Relaxed crystal structures

Sc8C3O (P-3m1), no spin, relaxed in r2SCAN:
{"group": "P-3m1", "cell": {"a": 6.582, "c": 5.527}, "sites": [["Sc", "6i", 0.1683, 0.8317, 0.2233], ["Sc", "2d", "1/3", "2/3", 0.7724], ["C", "3e", 0.5, 0, 0], ["O", "1a", 0, 0, 0]]}

Sc2C (P-3m1), relaxed in PBEsol:
{"group": "P-3m1", "cell": {"a": 3.287, "c": 5.625}, "sites": [["Sc", "2d", "1/3", "2/3", 0.2171], ["C", "1a", 0, 0, 0]]}

Y2C (P-3m1), relaxed in r2SCAN:
{"group": "P-3m1", "cell": {"a": 3.625, "c": 6.187}, "sites": [["Y", "2d", "1/3", "2/3", 0.2175], ["C", "1a", 0, 0, 0]]}

Lu2C (P-3m1), relaxed in r2SCAN:
{"group": "P-3m1", "cell": {"a": 3.481, "c": 5.934}, "sites": [["Lu", "2d", "1/3", "2/3", 0.2201], ["C", "1a", 0, 0, 0]]}

Sc2C (P-3m1), no spin, relaxed in r2SCAN:
{"group": "P-3m1", "cell": {"a": 3.323, "c": 5.661}, "sites": [["Sc", "2d", "1/3", "2/3", 0.2173], ["C", "1a", 0, 0, 0]]}

Th2C (P-3m1), relaxed in r2SCAN:
{"group": "P-3m1", "cell": {"a": 3.714, "c": 6.233}, "sites": [["Th", "2d", "1/3", "2/3", 0.2355], ["C", "1a", 0, 0, 0]]}

Th8C4O (P3m1), relaxed in r2SCAN:
{"group": "P3m1", "cell": {"a": 7.49, "c": 6.364}, "sites": [["Th", "3d", 0.1677, 0.8323, 0.2355], ["Th", "1c", "2/3", "1/3", 0.2291], ["Th", "3d", 0.8335, 0.1665, 0.7802], ["Th", "1b", "1/3", "2/3", 0.7572], ["C", "1a", 0, 0, -0.001], ["C", "3d", 0.4967, 0.5033, 0.0099], ["O", "1b", "1/3", "2/3", 0.3954]]}

Sc2C (Fd-3m), relaxed in r2SCAN:
{"group": "Fd-3m", "origin": 2, "cell": {"a": 9.466}, "sites": [["Sc", "32e", 0.2414, 0.2414, 0.2414], ["C", "16c", 0, 0, 0]]}

Gd2C (P-3m1), relaxed in r2SCAN:
{"group": "P-3m1", "cell": {"a": 3.668, "c": 6.04}, "sites": [["Gd", "2d", "1/3", "2/3", 0.2222], ["C", "1a", 0, 0, 0]]}
